Computed properties of HfTa3P2 (I4mm)

This crystal was built from HfTi3P2 (I4mm; itself a constructed crystal) by replacing Ti by Ta.

We optimised the atoms and lattice with plane-wave r2SCAN in our DFT code, keeping the symmetry. For comparison we relaxed it with PBEsol (our DFT code).

Computing times, on virtual CPUs of a shared AMD EPYC server
Method | k-points | One run
r2SCAN (our DFT code) | 10×10×10 | 56 s on 1 CPU
PBEsol (our DFT code) | 10×10×10 | 39 s on 1 CPU
r2SCAN+SOC (our DFT code) | 10×10×10 | 81 s on 2 CPUs
TM (VASP) | 10×10×10 | not given
HSE06 (our DFT code) | 8×8×8 | 56 s on 6 CPUs
One run is the wall time to compute the 6-atom cell from scratch, at fixed geometry with those k-points, plus any analysis of its bands, orbitals and charges, which differs between methods.

A machine-learned potential finds that this structure, once disturbed, distorts and gains at least 10 meV per atom. The formation energy's elemental references include orthorhombic P. The plasma energy is the unscreened one, from the bands' slopes on the Fermi surface, which was sampled on a fine grid of its own, and not on the k-mesh. It is not the plasmon's energy, which is shifted by transitions between bands. Among metals that have been measured, Drude fits to optical data mostly come within 10% of such values for simple and noble metals. They are up to about 40% lower for transition metals and their compounds, and lower still for strongly correlated ones. The mean over directions is a root mean square. Spin-orbit coupling can matter with Hf and Ta: in tests on metals with 5d elements, it lowered the plasma energy by 5% typically and 17% at most. The product ρλ of resistivity and mean free path follows from the Fermi surface alone, which was sampled on a fine grid of its own, and not on the k-mesh. It assumes one mean free path λ for all electrons, and gives neither ρ nor λ by itself. The smaller it is, the less resistivity a thin film's or wire's surfaces add. As a guide to real films it is rough: among metals that have been measured, fits to resistivity against thickness match it for some, and are larger for most, at times tenfold. The mean over directions is a harmonic one. Spin-orbit coupling can matter with Hf and Ta: in tests on W and Pt, it raised ρλ by 10 to 25%.

The crystal is tetragonal (I4mm). Its primitive cell in extended XYZ format, in Å:
6
Lattice="0 -3.7739 0 -3.7739 0 0 1.8869 -1.8869 -6.8968" pbc="T T T"
P 0 -3.774 -6.28
P 0 -3.774 -2.486
Ta -1.887 -1.887 -1.985
Ta -1.887 -3.774 -4.365
Ta 0 -1.887 -4.365
Hf -1.887 -1.887 -6.832

Formation energy (eV/atom): r2SCAN gives −0.719, PBEsol gives −0.725
Volume per atom (Å³): r2SCAN gives 16.37, PBEsol gives 16.09
Drude plasma energy (mean over directions), in eV: r2SCAN gives 4.54, PBEsol gives 4.47
Resistivity times mean free path, ρλ (mean over directions), in 10⁻¹⁶ Ω m²: r2SCAN gives 12.9, PBEsol gives 12.0

It has no band gap in r2SCAN, and the states at the Fermi level are mainly Ta d and Hf d. It has none in HSE06 either.

At 0 K, PBEsol finds it unstable against strain.